Relaxed point defects in InAs (F-43m)

Each is one defect in a periodic cell, named by the atoms that it adds and removes. Nearby atoms may have rearranged, and its site needn't be the most stable one. Unless it was free, the lattice is the bulk crystal's, which may come from another functional.

Ge in place of one As atom (As63GeIn64, charge -1), relaxed in r2SCAN:
128
Lattice="-12.2185 0 12.2185 0 12.2185 12.2185 -12.2185 12.2185 0" pbc="T T T"
In -6.101 3.053 3.053
In -9.167 6.118 3.052
In -12.224 9.182 3.06
In -15.256 12.214 3.06
As -4.58 4.585 4.585
As -7.635 7.642 4.583
As -10.678 10.689 4.583
As -13.753 13.761 4.588
In -9.166 3.053 6.118
In -12.222 6.109 6.116
In -6.112 6.111 6.107
In -9.173 9.166 6.107
In -18.327 12.213 6.112
In -12.223 12.215 6.09
In -15.276 15.268 6.111
As -7.634 4.586 7.639
As -10.691 7.637 7.636
As -4.582 7.638 7.636
As -13.744 10.689 7.636
As -7.634 10.689 7.631
As -16.803 13.744 7.638
As -10.694 13.745 7.626
As -13.749 16.803 7.633
In -12.218 3.054 9.189
In -9.171 6.11 9.163
In -12.222 9.158 9.163
In -6.11 9.169 9.164
In -21.379 12.214 9.184
In -15.276 12.214 9.161
In -9.165 12.221 9.154
In -18.328 15.269 9.164
In -12.217 15.273 9.156
In -15.27 18.329 9.165
As -10.671 4.584 10.69
As -13.741 7.628 10.696
As -7.633 7.634 10.686
As -16.802 10.69 10.693
As -10.689 10.689 10.688
As -4.576 10.689 10.689
As -13.748 13.747 10.689
As -7.634 13.743 10.689
As -19.851 13.761 10.686
As -16.802 16.804 10.687
As -10.693 16.803 10.69
As -13.747 19.86 10.689
In -15.249 3.054 12.219
In -18.322 6.109 12.214
In -12.218 6.085 12.22
In -21.378 9.182 12.214
In -15.274 9.158 12.215
In -9.164 9.156 12.219
In -18.347 12.215 12.215
In -12.221 12.216 12.216
In -6.099 12.221 12.22
In -15.281 15.272 12.219
In -9.161 15.275 12.216
In -18.326 18.329 12.223
In -12.216 18.338 12.221
In -15.271 21.385 12.226
In -24.396 12.251 12.26
In -21.417 15.233 12.253
As -16.802 7.637 13.747
As -10.691 7.628 13.745
As -13.748 10.688 13.748
As -7.634 10.689 13.744
As -16.809 13.744 13.743
As -10.691 13.745 13.745
As -4.572 13.745 13.749
Ge -22.912 13.754 13.746
As -19.851 16.803 13.724
As -13.747 16.802 13.744
As -7.635 16.802 13.748
As -16.8 19.855 13.744
As -10.691 19.866 13.746
As -13.749 22.907 13.734
As -13.749 4.584 13.767
As -19.854 10.689 13.759
In -21.425 12.253 15.23
In -24.406 15.233 15.24
In -15.275 6.111 15.266
In -18.33 9.166 15.265
In -12.217 9.156 15.272
In -15.282 12.22 15.272
In -9.161 12.216 15.276
In -18.353 15.271 15.27
In -12.221 15.275 15.276
In -21.385 18.301 15.269
In -15.28 18.327 15.276
In -18.329 21.375 15.276
As -13.75 7.634 16.804
As -16.805 10.688 16.803
As -10.693 10.689 16.803
As -19.857 13.726 16.797
As -13.748 13.743 16.803
As -7.635 13.747 16.803
As -22.931 16.803 16.802
As -16.806 16.791 16.795
As -10.69 16.802 16.803
As -19.862 19.845 16.794
As -13.745 19.851 16.799
As -16.802 22.907 16.798
In -15.271 9.168 18.326
In -18.33 12.228 18.324
In -12.216 12.221 18.338
In -21.385 15.271 18.301
In -15.278 15.274 18.331
In -24.431 18.329 18.327
In -18.331 18.322 18.324
In -21.38 21.375 18.327
In -15.274 21.379 18.328
As -19.861 16.791 19.848
As -13.748 10.688 19.86
As -16.8 13.741 19.855
As -10.689 13.745 19.866
As -13.742 16.791 19.86
As -16.801 19.848 19.854
As -22.911 19.854 19.855
As -19.859 22.907 19.856
In -15.27 12.229 21.385
In -18.325 15.274 21.377
In -21.379 18.327 21.375
In -15.271 18.322 21.384
In -24.428 21.384 21.384
In -18.328 21.378 21.382
As -13.743 13.726 22.913
As -16.797 16.791 22.913
As -19.858 19.851 22.911
As -22.923 22.906 22.907

Ge in place of one As atom (As63GeIn64, charge +1), relaxed in r2SCAN:
128
Lattice="-12.2185 0 12.2185 0 12.2185 12.2185 -12.2185 12.2185 0" pbc="T T T"
In -3.04 0.002 3.043
In -9.167 6.116 3.053
In -12.219 9.182 3.057
In -6.108 9.16 3.058
As -4.58 4.571 4.577
As -7.631 7.625 4.588
As -10.674 10.678 4.591
As -13.729 13.75 4.564
In -3.049 3.054 6.103
In -12.223 6.11 6.111
In -6.106 6.104 6.111
In -15.27 9.17 6.106
In -9.161 9.159 6.112
In -3.054 9.165 6.109
In -12.21 12.22 6.097
In -6.103 12.219 6.116
As -7.641 4.573 7.639
As -10.695 7.634 7.635
As -4.581 7.628 7.637
As -13.745 10.695 7.634
As -7.633 10.682 7.636
As -16.803 13.735 7.638
As -10.687 13.742 7.632
As -13.742 16.789 7.635
In -9.175 0.002 9.18
In -12.228 3.053 9.176
In -6.119 3.055 9.172
In -15.276 6.113 9.161
In -9.165 6.122 9.156
In -3.057 6.103 9.162
In -18.332 9.17 9.168
In -12.217 9.171 9.16
In -6.108 9.166 9.165
In -0.003 9.158 9.162
In -15.27 12.221 9.17
In -9.16 12.22 9.16
In -3.058 12.22 9.159
In -12.21 15.272 9.166
As -10.69 4.592 10.682
As -13.754 7.647 10.685
As -7.637 7.631 10.691
As -16.807 10.696 10.695
As -10.689 10.691 10.691
As -4.58 10.683 10.69
As -13.743 13.747 10.695
As -7.635 13.744 10.689
As -19.877 13.752 10.711
As -16.803 16.789 10.696
As -10.689 16.801 10.694
As -13.751 19.841 10.686
In -15.26 3.051 12.209
In -18.326 6.109 12.215
In -12.229 6.122 12.21
In -6.103 6.12 12.219
In -21.38 9.181 12.219
In -15.279 9.172 12.221
In -9.165 9.167 12.219
In -3.055 9.158 12.216
In -24.411 12.249 12.241
In -18.346 12.223 12.23
In -12.217 12.22 12.221
In -6.105 12.221 12.215
In -15.273 15.272 12.228
In -9.162 15.276 12.217
In -12.215 18.335 12.223
In -9.211 3.08 12.259
As -13.753 4.589 13.748
As -16.803 7.634 13.742
As -10.692 7.631 13.746
As -13.747 10.691 13.748
As -7.635 10.692 13.744
Ge -22.91 13.716 13.747
As -10.691 13.746 13.746
As -4.576 13.743 13.741
As -19.848 16.807 13.744
As -13.744 16.801 13.748
As -7.638 16.801 13.744
As -10.691 19.86 13.747
As -13.752 22.895 13.729
As -19.85 10.679 13.764
As -16.806 13.742 13.751
As -16.8 19.851 13.75
In -12.179 3.076 15.235
In -15.28 6.12 15.272
In -12.218 9.167 15.273
In -6.107 9.17 15.271
In -15.277 12.22 15.278
In -9.166 12.22 15.272
In -21.407 12.252 15.255
In -18.341 15.27 15.282
In -12.22 15.276 15.276
In -6.11 15.272 15.264
In -21.375 18.337 15.281
In -15.275 18.328 15.278
As -13.745 7.63 16.8
As -16.801 10.682 16.804
As -10.694 10.692 16.802
As -19.846 13.722 16.811
As -13.748 13.744 16.803
As -7.64 13.747 16.798
As -22.912 16.807 16.81
As -16.804 16.795 16.802
As -10.693 16.801 16.8
As -19.85 19.863 16.807
As -13.745 19.852 16.8
As -16.797 22.913 16.797
In -12.219 6.119 18.335
In -9.167 9.171 18.332
In -12.222 12.22 18.333
In -6.115 12.22 18.323
In -21.374 15.27 18.317
In -15.277 15.274 18.331
In -9.173 15.272 18.328
In -18.326 18.331 18.33
As -13.748 10.682 19.856
As -16.799 13.741 19.856
As -10.696 13.743 19.861
As -19.853 16.796 19.853
As -13.748 16.796 19.857
As -22.906 19.85 19.856
As -16.801 19.861 19.855
As -19.859 22.913 19.86
In -18.324 15.273 21.379
In -21.378 18.328 21.382
As -13.752 13.721 22.902
As -16.797 16.795 22.907
As -19.856 19.852 22.912
As -22.926 22.893 22.903

Ge in place of one As atom (As63GeIn64, atomic moments summing to 0.6 μB), relaxed in r2SCAN:
128
Lattice="-12.2185 0 12.2185 0 12.2185 12.2185 -12.2185 12.2185 0" pbc="T T T"
In -9.167 6.118 3.052
In -12.222 9.181 3.059
In -6.108 9.163 3.054
In -15.259 12.217 3.05
As -4.58 4.579 4.582
As -7.633 7.633 4.585
As -10.677 10.682 4.588
As -13.739 13.753 4.575
In -3.052 3.055 6.107
In -12.222 6.109 6.114
In -6.109 6.109 6.11
In -15.272 9.164 6.108
In -9.165 9.162 6.111
In -12.214 12.217 6.096
As -7.637 4.579 7.638
As -10.693 7.636 7.635
As -4.582 7.635 7.637
As -13.744 10.691 7.635
As -7.634 10.688 7.634
As -16.801 13.738 7.637
As -10.691 13.745 7.63
As -13.745 16.797 7.635
In -12.223 3.052 9.182
In -6.113 3.055 9.168
In -15.274 6.108 9.164
In -9.166 6.118 9.159
In -3.054 6.11 9.164
In -18.329 9.164 9.165
In -12.218 9.164 9.163
In -6.109 9.17 9.163
In 0.002 9.163 9.163
In -21.386 12.217 9.179
In -15.271 12.217 9.167
In -9.162 12.222 9.158
In -12.213 15.273 9.162
As -10.68 4.589 10.685
As -13.747 7.637 10.691
As -7.634 7.635 10.689
As -16.802 10.691 10.694
As -10.689 10.692 10.689
As -4.579 10.688 10.689
As -13.745 13.748 10.692
As -7.635 13.745 10.689
As -19.863 13.753 10.7
As -16.801 16.797 10.692
As -10.691 16.803 10.692
As -13.748 19.852 10.689
In -15.256 3.052 12.214
In -18.324 6.109 12.215
In -12.221 6.104 12.216
In -6.104 6.119 12.219
In -21.378 9.18 12.216
In -15.274 9.164 12.219
In -9.164 9.164 12.219
In -3.055 9.163 12.219
In -18.342 12.217 12.224
In -12.218 12.219 12.219
In -6.103 12.222 12.217
In -24.405 12.25 12.248
In -15.274 15.273 12.224
In -9.162 15.276 12.217
In -12.215 18.337 12.222
In -9.201 3.053 12.255
As -16.802 7.636 13.744
As -10.691 7.631 13.746
As -13.747 10.691 13.748
As -7.634 10.692 13.744
Ge -22.911 13.734 13.746
As -16.806 13.745 13.746
As -10.691 13.747 13.746
As -4.576 13.745 13.746
As -19.847 16.807 13.735
As -13.745 16.803 13.747
As -7.637 16.804 13.746
As -16.799 19.854 13.748
As -10.691 19.864 13.747
As -13.751 22.901 13.732
As -13.753 4.588 13.756
As -19.851 10.683 13.761
In -21.415 12.251 15.243
In -24.401 15.271 15.239
In -15.278 6.118 15.271
In -12.218 9.164 15.273
In -6.109 9.163 15.273
In -15.279 12.221 15.275
In -9.164 12.219 15.273
In -18.344 15.27 15.277
In -12.22 15.276 15.276
In -6.108 15.273 15.268
In -21.38 18.321 15.275
In -15.277 18.327 15.277
As -13.748 7.635 16.803
As -16.803 10.688 16.803
As -10.693 10.692 16.803
As -19.851 13.725 16.804
As -13.747 13.745 16.803
As -7.638 13.748 16.8
As -22.921 16.807 16.808
As -16.804 16.794 16.799
As -10.692 16.803 16.801
As -19.855 19.854 16.801
As -13.745 19.852 16.8
As -16.799 22.91 16.798
In -12.217 6.119 18.333
In -15.273 9.17 18.328
In -9.164 9.164 18.328
In -18.325 12.224 18.33
In -12.22 12.222 18.335
In -6.112 12.217 18.325
In -21.378 15.27 18.311
In -15.277 15.274 18.332
In -9.17 15.273 18.33
In -18.328 18.326 18.327
As -13.748 10.688 19.858
As -16.801 13.743 19.855
As -10.691 13.745 19.862
As -19.856 16.794 19.851
As -13.745 16.794 19.859
As -22.908 19.854 19.857
As -16.801 19.854 19.855
As -19.858 22.91 19.857
In -15.276 12.225 21.38
In -18.325 15.274 21.378
In -21.379 18.327 21.378
As -13.75 13.725 22.906
As -16.797 16.794 22.91
As -19.856 19.851 22.911
As -22.924 22.9 22.905

Zn in place of one In atom (As64In63Zn, charge -1), relaxed in r2SCAN:
128
Lattice="-12.2185 0 12.2185 0 12.2185 12.2185 -12.2185 12.2185 0" pbc="T T T"
As -4.583 4.584 4.582
As -7.638 7.64 4.581
As -10.697 10.696 4.564
As -13.748 13.745 4.567
In -6.109 -0.002 6.109
In -3.047 3.051 6.099
In -12.222 6.107 6.113
In -6.109 6.114 6.11
In -9.173 9.178 6.096
In -12.221 12.219 6.092
As -7.637 4.584 7.636
As -10.686 7.638 7.634
As -4.58 7.64 7.638
As -13.746 10.692 7.632
As -7.635 10.687 7.636
As -10.693 13.745 7.63
As -16.802 13.753 7.636
As -13.75 16.804 7.637
In -6.119 3.051 9.172
In -9.172 6.102 9.17
In -12.221 9.161 9.161
In -6.095 9.177 9.173
In -15.277 12.218 9.161
In -9.161 12.222 9.16
In -12.215 15.278 9.161
In -15.261 18.345 9.174
As -10.693 4.569 10.69
As -13.746 7.631 10.691
As -7.635 7.638 10.684
As -16.805 10.692 10.692
As -10.69 10.689 10.689
As -4.564 10.694 10.697
As -19.869 13.745 10.69
As -13.747 13.748 10.69
As -7.631 13.744 10.693
As -16.798 16.804 10.686
As -10.691 16.806 10.692
As -13.739 19.874 10.695
In -18.325 6.108 12.216
In -12.22 6.091 12.217
In -6.112 6.108 12.22
In -15.276 9.161 12.216
In -9.162 9.16 12.22
In -18.345 12.22 12.218
In -12.219 12.219 12.219
In -6.092 12.218 12.22
In -21.431 15.227 12.243
In -15.276 15.278 12.222
In -9.16 15.277 12.216
In -12.217 18.347 12.22
Zn -12.216 24.425 12.221
In -15.23 21.424 12.252
As -23.008 13.653 13.646
As -13.748 4.569 13.745
As -10.694 7.629 13.743
As -19.872 10.697 13.743
As -13.748 10.689 13.748
As -7.632 10.691 13.745
As -16.805 13.745 13.745
As -10.689 13.747 13.748
As -4.568 13.745 13.746
As -19.87 16.784 13.731
As -13.744 16.806 13.745
As -16.791 19.862 13.735
As -10.695 19.876 13.743
As -13.66 23.001 13.658
As -16.804 7.639 13.752
As -7.638 16.804 13.751
In -21.431 12.253 15.225
In -24.414 15.226 15.224
In -12.254 21.426 15.232
In -15.234 24.407 15.232
In -15.267 6.103 15.266
In -18.34 9.178 15.266
In -12.216 9.16 15.276
In -15.276 12.222 15.277
In -9.161 12.217 15.276
In -18.338 15.274 15.273
In -12.221 15.276 15.277
In -6.1 15.268 15.265
In -21.384 18.315 15.271
In -15.275 18.336 15.276
In -9.175 18.345 15.264
In -18.32 21.379 15.273
As -13.751 7.638 16.803
As -16.799 10.687 16.803
As -10.691 10.69 16.805
As -19.869 13.732 16.787
As -13.743 13.743 16.807
As -7.636 13.752 16.802
As -22.924 16.783 16.784
As -16.799 16.795 16.8
As -10.686 16.803 16.8
As -19.856 19.851 16.796
As -13.735 19.863 16.793
As -16.792 22.917 16.791
In -12.215 6.107 18.324
In -15.262 9.177 18.342
In -18.327 12.223 18.328
In -12.217 12.217 18.346
In -21.383 15.274 18.316
In -15.273 15.272 18.339
In -9.173 15.268 18.339
In -18.327 18.325 18.327
In -21.379 21.379 18.333
In -15.275 21.379 18.321
As -13.738 10.693 19.874
As -16.785 13.73 19.869
As -10.691 13.744 19.871
As -19.855 16.795 19.856
As -13.732 16.784 19.871
As -22.917 19.861 19.862
As -16.799 19.851 19.858
As -19.864 22.918 19.865
In -15.224 12.249 21.43
In -12.246 15.224 21.431
In -18.316 15.272 21.381
In -21.378 18.334 21.381
In -15.273 18.315 21.383
In -24.398 21.423 21.423
In -18.335 21.38 21.381
In -21.422 24.408 21.424
As -16.786 16.784 22.923
As -19.863 19.863 22.921
As -13.647 13.649 23.01
As -22.996 23 22.996
In -15.227 15.226 24.41
In -21.423 21.427 24.405

Zn in place of one In atom (As64In63Zn, charge -1), relaxed in r2SCAN+rVV10:
128
Lattice="-12.165 0 12.165 0 12.165 12.165 -12.165 12.165 0" pbc="T T T"
In -6.08 6.081 -0.001
As -10.649 10.648 4.543
As -13.688 13.683 4.545
As -4.562 4.562 4.562
As -7.604 7.606 4.561
In -6.083 -0.001 6.082
In -12.167 6.08 6.086
In -6.083 6.085 6.082
In -9.133 9.137 6.069
In -12.167 12.165 6.064
In -15.198 15.2 6.072
As -7.604 4.562 7.603
As -10.638 7.604 7.601
As -4.562 7.604 7.604
As -13.686 10.644 7.599
As -7.603 10.639 7.603
As -16.728 13.692 7.603
As -10.646 13.684 7.597
As -13.691 16.728 7.604
In -9.131 6.074 9.13
In -12.167 9.121 9.121
In -6.069 9.135 9.132
In -15.209 12.164 9.121
In -9.121 12.168 9.12
In -18.258 15.201 9.132
In -12.162 15.209 9.121
In -15.195 18.263 9.134
As -10.645 4.547 10.644
As -13.685 7.598 10.645
As -7.602 7.604 10.638
As -16.732 10.645 10.645
As -10.643 10.643 10.643
As -4.543 10.646 10.649
As -19.783 13.684 10.645
As -13.686 13.687 10.643
As -7.598 13.684 10.646
As -16.725 16.729 10.639
As -10.645 16.732 10.646
As -13.679 19.787 10.648
In -12.167 6.063 12.164
In -6.086 6.08 12.166
In -15.21 9.121 12.163
In -9.122 9.12 12.167
In -18.264 12.166 12.165
In -12.165 12.165 12.165
In -6.066 12.163 12.165
In -21.337 15.16 12.192
In -15.208 15.21 12.168
In -9.121 15.209 12.163
In -12.163 18.266 12.167
In -15.164 21.328 12.199
Zn -12.163 24.315 12.167
As -22.911 13.59 13.583
As -13.6 22.9 13.596
As -13.689 4.547 13.684
As -16.729 7.605 13.692
As -10.646 7.596 13.684
As -19.786 10.649 13.684
As -13.687 10.643 13.688
As -7.6 10.644 13.686
As -16.731 13.685 13.685
As -10.643 13.687 13.687
As -4.548 13.683 13.684
As -19.783 16.71 13.673
As -13.683 16.731 13.686
As -7.604 16.729 13.692
As -16.718 19.773 13.675
As -10.648 19.79 13.684
In -15.2 6.074 15.199
In -18.26 9.137 15.199
In -12.163 9.12 15.208
In -21.338 12.201 15.158
In -15.209 12.168 15.21
In -9.122 12.163 15.209
In -24.307 15.158 15.156
In -18.257 15.206 15.208
In -12.167 15.208 15.21
In -6.072 15.2 15.197
In -21.29 18.235 15.206
In -15.208 18.253 15.209
In -9.134 18.264 15.196
In -18.241 21.285 15.206
In -12.202 21.332 15.166
In -15.167 24.299 15.163
As -13.692 7.603 16.728
As -16.726 10.64 16.728
As -10.645 10.644 16.731
As -19.781 13.671 16.714
As -13.683 13.682 16.734
As -7.603 13.692 16.727
As -22.824 16.707 16.709
As -16.725 16.721 16.728
As -10.639 16.729 16.726
As -19.77 19.764 16.724
As -13.675 19.775 16.719
As -16.718 22.817 16.716
In -12.163 6.078 18.242
In -18.247 12.168 18.248
In -21.288 15.207 18.237
In -18.248 18.245 18.247
In -15.208 21.286 18.241
In -15.197 9.135 18.261
In -12.163 12.163 18.267
In -15.206 15.204 18.26
In -9.132 15.2 18.257
In -21.286 21.285 18.254
As -13.679 10.644 19.787
As -16.711 13.667 19.782
As -10.643 13.684 19.784
As -19.768 16.721 19.769
As -13.671 16.71 19.784
As -22.818 19.772 19.774
As -16.726 19.765 19.77
As -19.777 22.817 19.777
In -15.155 12.194 21.337
In -18.236 15.203 21.287
In -12.193 15.156 21.337
In -15.206 18.235 21.289
In -21.285 18.254 21.287
In -24.29 21.328 21.329
In -18.255 21.285 21.288
In -21.328 24.3 21.331
As -16.714 16.711 22.823
As -19.777 19.776 22.822
As -13.585 13.586 22.912
As -22.897 22.901 22.897
In -15.161 15.158 24.3
In -21.329 21.334 24.298
